Relaxed structures from a DFT study of Ag at the Σ11 (113)[1-10] symmetric tilt grain boundary in fcc Rh

They can include metastable forms and reference structures, such as a clean host or a free molecule. Learned potentials proposed many of the starting structures, and made any amorphous part.

A periodic cell (Rh168), relaxed in r2SCAN with the first 21 atoms held:
168
Lattice="9.4061 4.4566 0 0 8.9132 0 0 0 27.7499" pbc="T T T"
Rh 1.344 3.24 0
Rh 4.031 3.24 0
Rh 6.719 3.24 0
Rh 0 7.696 0
Rh 2.687 7.696 0
Rh 5.375 7.696 0
Rh 8.062 7.696 0
Rh 0 1.211 1.266
Rh 1.344 5.667 1.266
Rh 4.031 5.668 1.266
Rh 6.719 5.668 1.266
Rh 2.687 10.124 1.266
Rh 5.375 10.124 1.266
Rh 8.062 10.124 1.266
Rh 0 1.211 26.484
Rh 1.344 5.667 26.484
Rh 4.031 5.668 26.484
Rh 6.719 5.668 26.484
Rh 2.687 10.124 26.484
Rh 5.375 10.124 26.484
Rh 8.062 10.124 26.484
Rh 2.686 3.65 2.326
Rh 5.373 3.65 2.325
Rh 1.342 8.107 2.326
Rh 4.029 8.107 2.326
Rh 6.717 8.107 2.326
Rh 9.404 8.107 2.326
Rh 8.06 12.563 2.326
Rh 1.343 1.63 3.507
Rh 2.686 6.086 3.507
Rh 5.374 6.087 3.507
Rh 8.061 6.086 3.507
Rh 4.03 10.543 3.507
Rh 6.718 10.543 3.507
Rh 9.405 10.543 3.507
Rh 1.342 4.054 4.646
Rh 4.029 4.054 4.646
Rh 6.717 4.054 4.646
Rh 2.686 8.51 4.646
Rh 5.373 8.511 4.646
Rh 8.06 8.51 4.646
Rh 9.404 12.967 4.646
Rh 2.685 2.03 5.791
Rh 1.341 6.486 5.791
Rh 4.028 6.486 5.791
Rh 6.716 6.486 5.791
Rh 9.403 6.486 5.791
Rh 5.372 10.943 5.791
Rh 8.059 10.943 5.791
Rh 2.685 4.462 6.937
Rh 5.373 4.462 6.937
Rh 8.06 4.462 6.937
Rh 1.342 8.918 6.937
Rh 4.029 8.919 6.937
Rh 6.716 8.918 6.937
Rh 9.404 8.918 6.937
Rh 1.342 2.437 8.084
Rh 4.03 2.438 8.084
Rh 2.686 6.894 8.083
Rh 5.373 6.894 8.083
Rh 8.061 6.894 8.083
Rh 6.717 11.351 8.083
Rh 9.405 11.351 8.083
Rh 1.341 4.87 9.229
Rh 4.029 4.87 9.229
Rh 6.716 4.87 9.229
Rh 9.404 4.87 9.229
Rh 2.685 9.327 9.229
Rh 5.372 9.327 9.229
Rh 8.06 9.327 9.229
Rh 2.684 2.837 10.368
Rh 5.372 2.837 10.368
Rh 1.341 7.294 10.368
Rh 4.028 7.294 10.368
Rh 6.715 7.294 10.368
Rh 9.403 7.294 10.368
Rh 8.06 11.751 10.368
Rh 1.341 0.816 11.549
Rh 2.685 5.273 11.548
Rh 5.372 5.273 11.548
Rh 8.06 5.274 11.548
Rh 4.029 9.73 11.549
Rh 6.717 9.73 11.548
Rh 9.404 9.73 11.548
Rh 1.34 3.256 12.61
Rh 4.028 3.256 12.61
Rh 6.715 3.257 12.61
Rh 2.684 7.712 12.609
Rh 5.372 7.713 12.61
Rh 8.059 7.713 12.61
Rh 9.402 12.17 12.61
Rh 1.339 5.682 13.873
Rh 4.026 5.682 13.873
Rh 6.713 5.683 13.873
Rh 9.4 5.683 13.873
Rh 2.683 10.14 13.874
Rh 5.371 10.139 13.874
Rh 8.058 10.139 13.873
Rh 1.339 3.255 15.14
Rh 4.027 3.255 15.14
Rh 6.714 3.256 15.14
Rh 2.683 7.712 15.14
Rh 5.371 7.713 15.14
Rh 8.058 7.713 15.14
Rh 9.401 12.17 15.14
Rh 1.341 0.818 16.199
Rh 2.685 5.274 16.2
Rh 5.372 5.274 16.2
Rh 8.059 5.275 16.2
Rh 4.029 9.731 16.199
Rh 6.717 9.731 16.2
Rh 9.404 9.731 16.2
Rh 2.684 2.837 17.38
Rh 5.372 2.837 17.381
Rh 1.341 7.294 17.381
Rh 4.028 7.293 17.381
Rh 6.715 7.294 17.381
Rh 9.402 7.294 17.381
Rh 8.059 11.751 17.381
Rh 1.341 4.868 18.521
Rh 4.028 4.868 18.521
Rh 6.716 4.868 18.521
Rh 9.403 4.868 18.521
Rh 2.684 9.325 18.521
Rh 5.372 9.325 18.521
Rh 8.059 9.325 18.521
Rh 1.342 2.438 19.666
Rh 4.029 2.438 19.666
Rh 2.686 6.895 19.666
Rh 5.373 6.894 19.666
Rh 8.06 6.894 19.666
Rh 6.717 11.351 19.666
Rh 9.404 11.351 19.666
Rh 2.685 4.461 20.812
Rh 5.373 4.461 20.812
Rh 8.06 4.461 20.812
Rh 1.341 8.918 20.812
Rh 4.029 8.918 20.812
Rh 6.716 8.918 20.812
Rh 9.403 8.918 20.812
Rh 2.684 2.028 21.958
Rh 1.341 6.485 21.958
Rh 4.028 6.485 21.959
Rh 6.715 6.485 21.958
Rh 9.403 6.485 21.958
Rh 5.372 10.942 21.959
Rh 8.059 10.941 21.959
Rh 1.341 4.055 23.103
Rh 4.029 4.055 23.103
Rh 6.717 4.055 23.103
Rh 2.685 8.511 23.104
Rh 5.373 8.511 23.103
Rh 8.06 8.511 23.103
Rh 9.404 12.968 23.103
Rh 1.342 1.63 24.243
Rh 2.686 6.086 24.243
Rh 5.373 6.086 24.243
Rh 8.061 6.086 24.243
Rh 4.029 10.543 24.244
Rh 6.717 10.543 24.243
Rh 9.404 10.543 24.243
Rh 2.685 3.649 25.424
Rh 5.373 3.649 25.425
Rh 1.341 8.106 25.425
Rh 4.029 8.106 25.425
Rh 6.716 8.106 25.424
Rh 9.404 8.106 25.424
Rh 8.06 12.562 25.425

A slab (AgRh167), relaxed in r2SCAN with the first 21 atoms held:
168
Lattice="9.4061 4.4566 0 0 8.9132 0 0 0 39.15" pbc="T T F"
Rh 1.341 5.662 18.885
Rh 4.028 5.662 18.885
Rh 6.716 5.662 18.885
Rh 9.403 5.662 18.885
Rh 2.685 10.119 18.885
Rh 5.372 10.119 18.885
Rh 8.059 10.119 18.885
Rh 1.341 3.236 20.149
Rh 4.028 3.236 20.149
Rh 6.716 3.236 20.149
Rh 2.685 7.693 20.149
Rh 5.372 7.693 20.149
Rh 8.059 7.693 20.149
Rh 9.403 12.149 20.149
Rh 1.341 5.663 21.413
Rh 4.028 5.664 21.413
Rh 6.716 5.664 21.413
Rh 9.403 5.664 21.413
Rh 2.685 10.12 21.413
Rh 5.372 10.12 21.413
Rh 8.059 10.12 21.413
Ag 2.683 10.112 6.155
Rh 1.326 5.7 6.467
Rh 4.041 5.701 6.468
Rh 6.701 5.714 6.486
Rh 9.329 5.705 6.469
Rh 5.444 10.162 6.469
Rh 8.072 10.17 6.486
Rh 1.318 3.262 7.479
Rh 4.05 3.262 7.479
Rh 6.728 3.268 7.453
Rh 0.009 7.728 7.456
Rh 2.684 7.673 7.491
Rh 5.36 7.728 7.456
Rh 8.047 7.725 7.452
Rh 1.352 0.804 8.626
Rh 2.684 5.243 8.636
Rh 4.016 9.716 8.626
Rh 0.008 5.255 8.655
Rh 5.36 5.255 8.655
Rh 8.065 5.254 8.653
Rh 6.709 9.711 8.652
Rh 2.684 2.838 9.761
Rh 5.372 2.835 9.778
Rh 1.342 7.302 9.784
Rh 4.027 7.302 9.784
Rh 6.71 7.289 9.781
Rh 9.401 7.291 9.779
Rh 8.064 11.746 9.781
Rh 1.343 4.864 10.92
Rh 4.026 4.864 10.921
Rh 6.713 4.867 10.913
Rh 9.403 4.867 10.915
Rh 2.684 9.328 10.909
Rh 5.371 9.324 10.914
Rh 8.061 9.324 10.913
Rh 1.34 2.436 12.054
Rh 4.027 2.436 12.054
Rh 2.683 6.894 12.053
Rh 5.369 6.891 12.059
Rh 8.057 6.894 12.053
Rh 9.404 11.348 12.059
Rh 6.716 11.35 12.054
Rh 2.683 4.461 13.22
Rh 5.372 4.459 13.219
Rh 8.064 4.462 13.208
Rh 1.342 8.918 13.217
Rh 4.024 8.918 13.217
Rh 6.708 8.919 13.208
Rh 9.401 8.916 13.219
Rh 2.683 2.028 14.352
Rh 1.339 6.484 14.354
Rh 4.027 6.484 14.354
Rh 6.715 6.485 14.353
Rh 9.402 6.486 14.353
Rh 5.37 10.942 14.353
Rh 8.057 10.942 14.352
Rh 1.339 4.049 15.506
Rh 4.028 4.049 15.506
Rh 6.716 4.051 15.503
Rh 2.683 8.507 15.505
Rh 5.37 8.507 15.504
Rh 8.057 8.507 15.503
Rh 9.402 12.963 15.504
Rh 1.339 1.625 16.643
Rh 2.684 6.081 16.643
Rh 5.372 6.081 16.642
Rh 8.059 6.082 16.641
Rh 4.028 10.538 16.643
Rh 6.715 10.539 16.641
Rh 9.401 10.537 16.642
Rh 2.684 3.644 17.822
Rh 5.371 3.644 17.824
Rh 1.34 8.101 17.822
Rh 4.028 8.101 17.822
Rh 6.715 8.101 17.821
Rh 9.402 8.1 17.824
Rh 8.059 12.558 17.821
Rh 2.684 3.646 22.473
Rh 5.371 3.646 22.473
Rh 1.34 8.103 22.473
Rh 4.027 8.103 22.473
Rh 6.715 8.103 22.473
Rh 9.402 8.103 22.473
Rh 8.058 12.56 22.473
Rh 1.34 1.628 23.655
Rh 2.684 6.085 23.655
Rh 5.371 6.085 23.655
Rh 8.059 6.085 23.655
Rh 4.028 10.541 23.655
Rh 6.715 10.542 23.655
Rh 9.403 10.541 23.655
Rh 1.34 4.056 24.797
Rh 4.028 4.056 24.797
Rh 6.715 4.056 24.797
Rh 2.684 8.512 24.797
Rh 5.372 8.512 24.797
Rh 8.059 8.512 24.797
Rh 9.403 12.969 24.797
Rh 2.684 2.032 25.935
Rh 1.34 6.489 25.935
Rh 4.027 6.489 25.935
Rh 6.715 6.489 25.935
Rh 9.402 6.489 25.935
Rh 5.371 10.945 25.935
Rh 8.059 10.945 25.935
Rh 2.684 4.465 27.096
Rh 5.372 4.465 27.096
Rh 8.059 4.465 27.096
Rh 1.34 8.922 27.096
Rh 4.028 8.922 27.096
Rh 6.715 8.922 27.096
Rh 9.403 8.922 27.096
Rh 1.341 2.441 28.24
Rh 4.029 2.441 28.24
Rh 2.685 6.898 28.24
Rh 5.372 6.898 28.24
Rh 8.06 6.898 28.24
Rh 6.716 11.354 28.24
Rh 9.404 11.354 28.24
Rh 1.341 4.87 29.37
Rh 4.029 4.87 29.37
Rh 6.716 4.87 29.37
Rh 9.403 4.87 29.37
Rh 2.685 9.326 29.37
Rh 5.372 9.326 29.37
Rh 8.06 9.326 29.37
Rh 2.685 2.825 30.504
Rh 5.372 2.825 30.504
Rh 1.341 7.282 30.504
Rh 4.029 7.282 30.504
Rh 6.716 7.282 30.504
Rh 9.404 7.282 30.504
Rh 8.06 11.739 30.504
Rh 1.342 0.833 31.709
Rh 2.686 5.289 31.709
Rh 5.373 5.29 31.709
Rh 8.061 5.29 31.709
Rh 4.03 9.746 31.709
Rh 6.717 9.746 31.709
Rh 9.405 9.746 31.709
Rh 1.341 3.279 32.672
Rh 4.028 3.279 32.672
Rh 6.716 3.279 32.672
Rh 2.684 7.736 32.672
Rh 5.372 7.736 32.672
Rh 8.059 7.736 32.672
Rh 9.403 12.192 32.672

A slab (AgRh168), relaxed in r2SCAN with the first 21 atoms held:
169
Lattice="9.4061 4.4566 0 0 8.9132 0 0 0 39.15" pbc="T T F"
Rh 1.341 5.662 18.885
Rh 4.028 5.662 18.885
Rh 6.716 5.662 18.885
Rh 9.403 5.662 18.885
Rh 2.685 10.119 18.885
Rh 5.372 10.119 18.885
Rh 8.059 10.119 18.885
Rh 1.341 3.236 20.149
Rh 4.028 3.236 20.149
Rh 6.716 3.236 20.149
Rh 2.685 7.693 20.149
Rh 5.372 7.693 20.149
Rh 8.059 7.693 20.149
Rh 9.403 12.149 20.149
Rh 1.341 5.663 21.413
Rh 4.028 5.664 21.413
Rh 6.716 5.664 21.413
Rh 9.403 5.664 21.413
Rh 2.685 10.12 21.413
Rh 5.372 10.12 21.413
Rh 8.059 10.12 21.413
Rh 1.34 5.711 6.48
Rh 4.028 5.711 6.481
Rh 6.715 5.711 6.481
Rh 9.403 5.711 6.481
Rh 2.684 10.168 6.481
Rh 5.372 10.168 6.481
Rh 8.059 10.168 6.481
Rh 1.342 3.266 7.444
Rh 4.029 3.266 7.443
Rh 6.717 3.266 7.443
Rh 2.686 7.722 7.443
Rh 5.373 7.722 7.443
Rh 8.061 7.722 7.443
Rh 9.404 12.179 7.444
Rh 1.341 0.8 8.649
Rh 2.685 5.257 8.65
Rh 5.372 5.257 8.65
Rh 8.06 5.257 8.65
Rh 4.029 9.714 8.649
Rh 6.716 9.714 8.65
Rh 9.404 9.714 8.65
Rh 2.685 2.845 9.779
Rh 5.372 2.845 9.779
Rh 1.341 7.301 9.779
Rh 4.028 7.301 9.779
Rh 6.716 7.301 9.779
Rh 9.403 7.301 9.779
Rh 8.06 11.758 9.779
Rh 1.342 4.873 10.915
Rh 4.029 4.873 10.915
Rh 6.717 4.873 10.915
Rh 9.404 4.873 10.915
Rh 2.685 9.329 10.915
Rh 5.373 9.329 10.915
Rh 8.06 9.329 10.915
Rh 1.34 2.441 12.054
Rh 4.028 2.441 12.054
Rh 2.684 6.897 12.054
Rh 5.372 6.897 12.054
Rh 8.059 6.897 12.054
Rh 6.715 11.354 12.054
Rh 9.403 11.354 12.054
Rh 2.684 4.465 13.219
Rh 5.371 4.464 13.219
Rh 8.059 4.464 13.219
Rh 1.34 8.921 13.219
Rh 4.027 8.921 13.219
Rh 6.715 8.921 13.219
Rh 9.402 8.921 13.219
Rh 2.683 2.031 14.353
Rh 1.34 6.488 14.353
Rh 4.027 6.488 14.353
Rh 6.715 6.488 14.352
Rh 9.402 6.488 14.352
Rh 5.371 10.945 14.352
Rh 8.059 10.945 14.352
Rh 1.34 4.052 15.505
Rh 4.028 4.052 15.505
Rh 6.715 4.052 15.505
Rh 2.684 8.509 15.505
Rh 5.371 8.509 15.505
Rh 8.059 8.509 15.505
Rh 9.403 12.965 15.505
Rh 1.34 1.626 16.643
Rh 2.684 6.083 16.643
Rh 5.371 6.083 16.643
Rh 8.059 6.083 16.642
Rh 4.028 10.54 16.642
Rh 6.715 10.54 16.642
Rh 9.403 10.54 16.643
Rh 2.684 3.646 17.821
Rh 5.372 3.645 17.822
Rh 1.34 8.102 17.822
Rh 4.028 8.102 17.822
Rh 6.715 8.102 17.821
Rh 9.402 8.102 17.822
Rh 8.059 12.558 17.822
Rh 2.683 3.646 22.473
Rh 5.371 3.646 22.474
Rh 1.34 8.103 22.474
Rh 4.027 8.103 22.474
Rh 6.714 8.102 22.473
Rh 9.401 8.103 22.474
Rh 8.059 12.559 22.473
Rh 1.339 1.627 23.656
Rh 2.683 6.084 23.655
Rh 5.37 6.084 23.655
Rh 8.058 6.083 23.654
Rh 4.027 10.54 23.656
Rh 6.715 10.54 23.654
Rh 9.402 10.541 23.655
Rh 1.34 4.054 24.796
Rh 4.026 4.054 24.796
Rh 6.713 4.053 24.794
Rh 2.683 8.511 24.798
Rh 5.37 8.511 24.797
Rh 8.059 8.51 24.795
Rh 9.402 12.967 24.798
Rh 2.682 2.031 25.936
Rh 1.338 6.486 25.936
Rh 4.026 6.486 25.935
Rh 6.714 6.488 25.938
Rh 9.401 6.488 25.935
Rh 5.369 10.944 25.935
Rh 8.057 10.944 25.939
Rh 2.682 4.463 27.096
Rh 5.369 4.463 27.096
Rh 8.055 4.462 27.093
Rh 1.336 8.92 27.093
Rh 4.029 8.92 27.093
Rh 6.716 8.919 27.093
Rh 9.402 8.919 27.096
Rh 1.341 2.439 28.243
Rh 4.025 2.439 28.243
Rh 2.683 6.894 28.239
Rh 5.372 6.895 28.238
Rh 8.06 6.895 28.236
Rh 6.712 11.352 28.236
Rh 9.4 11.352 28.238
Rh 1.339 4.866 29.372
Rh 4.027 4.866 29.372
Rh 6.714 4.868 29.37
Rh 9.404 4.869 29.376
Rh 2.683 9.321 29.365
Rh 5.367 9.326 29.376
Rh 8.057 9.325 29.37
Rh 2.683 2.82 30.512
Rh 5.373 2.821 30.507
Rh 1.336 7.279 30.502
Rh 4.029 7.278 30.502
Rh 6.715 7.283 30.504
Rh 9.398 7.278 30.506
Rh 8.056 11.739 30.504
Rh 1.31 0.818 31.683
Rh 2.683 5.293 31.708
Rh 5.373 5.287 31.709
Rh 8.046 5.285 31.711
Rh 4.058 9.731 31.683
Rh 6.728 9.742 31.712
Rh 9.401 9.744 31.709
Rh 1.334 3.305 32.683
Rh 4.03 3.305 32.683
Rh 6.712 3.273 32.678
Rh 2.682 7.706 32.687
Rh 5.372 7.727 32.68
Rh 8.058 7.73 32.678
Rh 9.398 12.184 32.68
Ag 2.682 10.166 34.025

A slab (AgRh167), relaxed in r2SCAN with the first 21 atoms held:
168
Lattice="9.4061 4.4566 0 0 8.9132 0 0 0 39.15" pbc="T T F"
Rh 1.341 5.662 18.885
Rh 4.028 5.662 18.885
Rh 6.716 5.662 18.885
Rh 9.403 5.662 18.885
Rh 2.685 10.119 18.885
Rh 5.372 10.119 18.885
Rh 8.059 10.119 18.885
Rh 1.341 3.236 20.149
Rh 4.028 3.236 20.149
Rh 6.716 3.236 20.149
Rh 2.685 7.693 20.149
Rh 5.372 7.693 20.149
Rh 8.059 7.693 20.149
Rh 9.403 12.149 20.149
Rh 1.341 5.663 21.413
Rh 4.028 5.664 21.413
Rh 6.716 5.664 21.413
Rh 9.403 5.664 21.413
Rh 2.685 10.12 21.413
Rh 5.372 10.12 21.413
Rh 8.059 10.12 21.413
Rh 1.339 5.7 6.479
Rh 4.027 5.7 6.479
Rh 6.714 5.7 6.479
Rh 9.402 5.7 6.479
Rh 2.683 10.157 6.479
Rh 5.371 10.157 6.479
Rh 8.058 10.157 6.479
Rh 1.341 3.255 7.443
Rh 4.029 3.255 7.442
Rh 6.716 3.255 7.443
Rh 2.685 7.712 7.443
Rh 5.372 7.712 7.442
Rh 8.06 7.712 7.442
Rh 9.403 12.168 7.442
Rh 1.34 0.79 8.649
Rh 2.684 5.247 8.649
Rh 5.371 5.247 8.649
Rh 8.059 5.247 8.649
Rh 4.028 9.704 8.649
Rh 6.715 9.704 8.649
Rh 9.403 9.704 8.649
Rh 2.684 2.835 9.778
Rh 5.371 2.835 9.778
Rh 1.34 7.292 9.778
Rh 4.027 7.292 9.778
Rh 6.715 7.292 9.778
Rh 9.402 7.292 9.778
Rh 8.059 11.748 9.778
Rh 1.341 4.864 10.914
Rh 4.028 4.864 10.914
Rh 6.716 4.864 10.914
Rh 9.403 4.864 10.914
Rh 2.685 9.321 10.914
Rh 5.372 9.321 10.914
Rh 8.059 9.321 10.914
Rh 1.34 2.433 12.053
Rh 4.027 2.433 12.053
Rh 2.683 6.889 12.053
Rh 5.371 6.889 12.053
Rh 8.058 6.889 12.053
Rh 6.715 11.346 12.053
Rh 9.402 11.346 12.053
Rh 2.683 4.458 13.218
Rh 5.371 4.458 13.218
Rh 8.058 4.458 13.218
Rh 1.339 8.914 13.218
Rh 4.027 8.914 13.218
Rh 6.714 8.914 13.218
Rh 9.402 8.914 13.218
Rh 2.683 2.026 14.352
Rh 1.339 6.482 14.352
Rh 4.027 6.482 14.352
Rh 6.714 6.482 14.352
Rh 9.402 6.482 14.352
Rh 5.37 10.939 14.352
Rh 8.058 10.939 14.352
Rh 1.34 4.048 15.506
Rh 4.027 4.048 15.505
Rh 6.715 4.048 15.505
Rh 2.684 8.504 15.505
Rh 5.371 8.505 15.505
Rh 8.059 8.505 15.505
Rh 9.402 12.961 15.505
Rh 1.34 1.623 16.643
Rh 2.684 6.08 16.642
Rh 5.371 6.08 16.642
Rh 8.059 6.08 16.642
Rh 4.027 10.536 16.642
Rh 6.715 10.537 16.642
Rh 9.402 10.537 16.643
Rh 2.684 3.643 17.822
Rh 5.371 3.644 17.822
Rh 1.34 8.1 17.822
Rh 4.028 8.1 17.822
Rh 6.715 8.1 17.822
Rh 9.402 8.1 17.822
Rh 8.059 12.557 17.822
Rh 2.684 3.645 22.473
Rh 5.372 3.646 22.476
Rh 1.34 8.102 22.471
Rh 4.027 8.101 22.473
Rh 6.713 8.102 22.476
Rh 9.402 8.101 22.473
Rh 8.058 12.558 22.472
Rh 1.34 1.625 23.655
Rh 2.683 6.082 23.654
Rh 5.371 6.082 23.655
Rh 8.059 6.083 23.655
Rh 4.027 10.539 23.655
Rh 6.715 10.539 23.655
Rh 9.403 10.538 23.654
Rh 1.34 4.051 24.797
Rh 4.028 4.051 24.796
Rh 6.721 4.053 24.802
Rh 2.682 8.508 24.796
Rh 5.366 8.51 24.803
Rh 8.058 8.507 24.796
Rh 9.404 12.964 24.796
Rh 2.682 2.026 25.937
Rh 1.34 6.485 25.937
Rh 4.024 6.482 25.932
Rh 6.714 6.485 25.935
Rh 9.403 6.483 25.937
Rh 5.371 10.942 25.935
Rh 8.06 10.939 25.932
Rh 2.682 4.457 27.093
Rh 5.368 4.46 27.092
Rh 8.053 4.458 27.089
Rh 1.34 8.92 27.1
Rh 4.032 8.915 27.089
Rh 6.717 8.916 27.092
Rh 9.403 8.914 27.093
Rh 4.025 2.433 28.243
Rh -0.001 6.894 28.238
Rh 2.681 6.894 28.239
Rh 5.369 6.885 28.243
Rh 8.061 6.889 28.242
Rh 6.717 11.341 28.242
Rh 1.34 2.437 28.261
Rh 0 0.408 29.372
Rh 1.34 4.87 29.372
Rh 4.026 4.859 29.361
Rh 6.716 4.858 29.359
Rh 2.681 9.321 29.372
Rh 5.371 9.315 29.36
Rh 8.061 9.316 29.361
Rh 2.686 2.831 30.518
Rh 5.369 2.811 30.501
Rh 1.34 7.299 30.514
Rh 4.017 7.289 30.5
Rh 6.718 7.267 30.502
Rh 9.399 7.286 30.518
Rh 8.069 11.746 30.5
Rh 2.717 5.291 31.689
Rh 5.375 5.277 31.703
Rh 8.018 5.261 31.703
Rh 4.071 9.718 31.703
Rh 6.713 9.733 31.702
Rh 9.371 9.747 31.689
Ag 1.341 0.874 31.992
Rh 4.017 3.269 32.67
Rh 6.704 3.251 32.677
Rh 1.34 3.426 32.711
Rh 2.715 7.612 32.721
Rh 5.381 7.708 32.677
Rh 8.068 7.726 32.671
Rh 9.371 12.069 32.72

A slab (Rh168), relaxed in r2SCAN with the first 21 atoms held:
168
Lattice="9.4061 4.4566 0 0 8.9132 0 0 0 39.15" pbc="T T F"
Rh 1.341 5.662 18.885
Rh 4.028 5.662 18.885
Rh 6.716 5.662 18.885
Rh 9.403 5.662 18.885
Rh 2.685 10.119 18.885
Rh 5.372 10.119 18.885
Rh 8.059 10.119 18.885
Rh 1.341 3.236 20.149
Rh 4.028 3.236 20.149
Rh 6.716 3.236 20.149
Rh 2.685 7.693 20.149
Rh 5.372 7.693 20.149
Rh 8.059 7.693 20.149
Rh 9.403 12.149 20.149
Rh 1.341 5.663 21.413
Rh 4.028 5.664 21.413
Rh 6.716 5.664 21.413
Rh 9.403 5.664 21.413
Rh 2.685 10.12 21.413
Rh 5.372 10.12 21.413
Rh 8.059 10.12 21.413
Rh 1.339 5.7 6.478
Rh 4.027 5.7 6.478
Rh 6.714 5.7 6.478
Rh 9.402 5.7 6.478
Rh 2.683 10.157 6.478
Rh 5.37 10.157 6.478
Rh 8.058 10.157 6.478
Rh 1.341 3.255 7.441
Rh 4.028 3.255 7.441
Rh 6.716 3.255 7.441
Rh 2.685 7.712 7.441
Rh 5.372 7.712 7.441
Rh 8.059 7.712 7.441
Rh 9.403 12.169 7.441
Rh 1.34 0.791 8.648
Rh 2.684 5.247 8.648
Rh 5.371 5.247 8.648
Rh 8.059 5.247 8.648
Rh 4.028 9.704 8.648
Rh 6.715 9.704 8.648
Rh 9.403 9.704 8.648
Rh 2.684 2.835 9.777
Rh 5.371 2.835 9.777
Rh 1.34 7.292 9.777
Rh 4.027 7.292 9.777
Rh 6.715 7.292 9.777
Rh 9.402 7.292 9.777
Rh 8.059 11.749 9.777
Rh 1.341 4.864 10.913
Rh 4.028 4.864 10.913
Rh 6.716 4.864 10.913
Rh 9.403 4.864 10.913
Rh 2.684 9.321 10.913
Rh 5.372 9.321 10.913
Rh 8.059 9.321 10.913
Rh 1.339 2.433 12.053
Rh 4.027 2.433 12.053
Rh 2.683 6.889 12.053
Rh 5.371 6.889 12.053
Rh 8.058 6.889 12.053
Rh 6.714 11.346 12.053
Rh 9.402 11.346 12.053
Rh 2.683 4.458 13.217
Rh 5.37 4.458 13.217
Rh 8.058 4.458 13.217
Rh 1.339 8.914 13.217
Rh 4.027 8.914 13.217
Rh 6.714 8.914 13.217
Rh 9.402 8.915 13.217
Rh 2.683 2.026 14.352
Rh 1.339 6.482 14.352
Rh 4.027 6.482 14.352
Rh 6.714 6.482 14.352
Rh 9.402 6.482 14.352
Rh 5.37 10.939 14.352
Rh 8.058 10.939 14.352
Rh 1.34 4.048 15.505
Rh 4.027 4.048 15.504
Rh 6.715 4.048 15.505
Rh 2.683 8.505 15.505
Rh 5.371 8.505 15.504
Rh 8.058 8.505 15.505
Rh 9.402 12.961 15.505
Rh 1.34 1.623 16.642
Rh 2.684 6.08 16.642
Rh 5.371 6.08 16.642
Rh 8.059 6.08 16.642
Rh 4.027 10.536 16.642
Rh 6.715 10.536 16.642
Rh 9.402 10.536 16.642
Rh 2.684 3.644 17.821
Rh 5.371 3.644 17.822
Rh 1.34 8.1 17.822
Rh 4.027 8.1 17.822
Rh 6.715 8.1 17.822
Rh 9.402 8.1 17.822
Rh 8.059 12.557 17.821
Rh 2.683 3.645 22.473
Rh 5.371 3.645 22.473
Rh 1.34 8.102 22.473
Rh 4.027 8.102 22.473
Rh 6.715 8.102 22.473
Rh 9.402 8.102 22.473
Rh 8.058 12.559 22.473
Rh 1.34 1.626 23.655
Rh 2.684 6.082 23.655
Rh 5.371 6.082 23.655
Rh 8.059 6.082 23.655
Rh 4.027 10.539 23.655
Rh 6.715 10.539 23.655
Rh 9.402 10.539 23.655
Rh 1.34 4.052 24.797
Rh 4.027 4.052 24.797
Rh 6.715 4.052 24.797
Rh 2.684 8.509 24.797
Rh 5.371 8.509 24.797
Rh 8.059 8.509 24.797
Rh 9.402 12.965 24.797
Rh 2.683 2.028 25.935
Rh 1.339 6.485 25.935
Rh 4.027 6.485 25.935
Rh 6.714 6.485 25.935
Rh 9.402 6.484 25.935
Rh 5.37 10.941 25.935
Rh 8.058 10.941 25.935
Rh 2.683 4.46 27.096
Rh 5.371 4.46 27.096
Rh 8.058 4.46 27.096
Rh 1.34 8.917 27.096
Rh 4.027 8.917 27.096
Rh 6.715 8.917 27.096
Rh 9.402 8.917 27.096
Rh 1.341 2.435 28.24
Rh 4.028 2.435 28.24
Rh 2.684 6.892 28.24
Rh 5.372 6.892 28.24
Rh 8.059 6.892 28.24
Rh 6.716 11.348 28.24
Rh 9.403 11.348 28.24
Rh 1.34 4.863 29.371
Rh 4.028 4.863 29.371
Rh 6.715 4.863 29.371
Rh 9.403 4.863 29.371
Rh 2.684 9.32 29.371
Rh 5.371 9.32 29.371
Rh 8.059 9.32 29.371
Rh 2.684 2.818 30.505
Rh 5.371 2.819 30.504
Rh 1.34 7.275 30.504
Rh 4.028 7.275 30.504
Rh 6.715 7.275 30.504
Rh 9.403 7.275 30.504
Rh 8.059 11.732 30.504
Rh 1.341 0.826 31.709
Rh 2.685 5.283 31.71
Rh 5.373 5.282 31.71
Rh 8.06 5.282 31.709
Rh 4.029 9.739 31.709
Rh 6.716 9.739 31.709
Rh 9.403 9.739 31.71
Rh 1.339 3.272 32.672
Rh 4.027 3.272 32.672
Rh 6.714 3.272 32.672
Rh 2.683 7.728 32.673
Rh 5.37 7.729 32.672
Rh 8.058 7.729 32.672
Rh 9.402 12.185 32.672
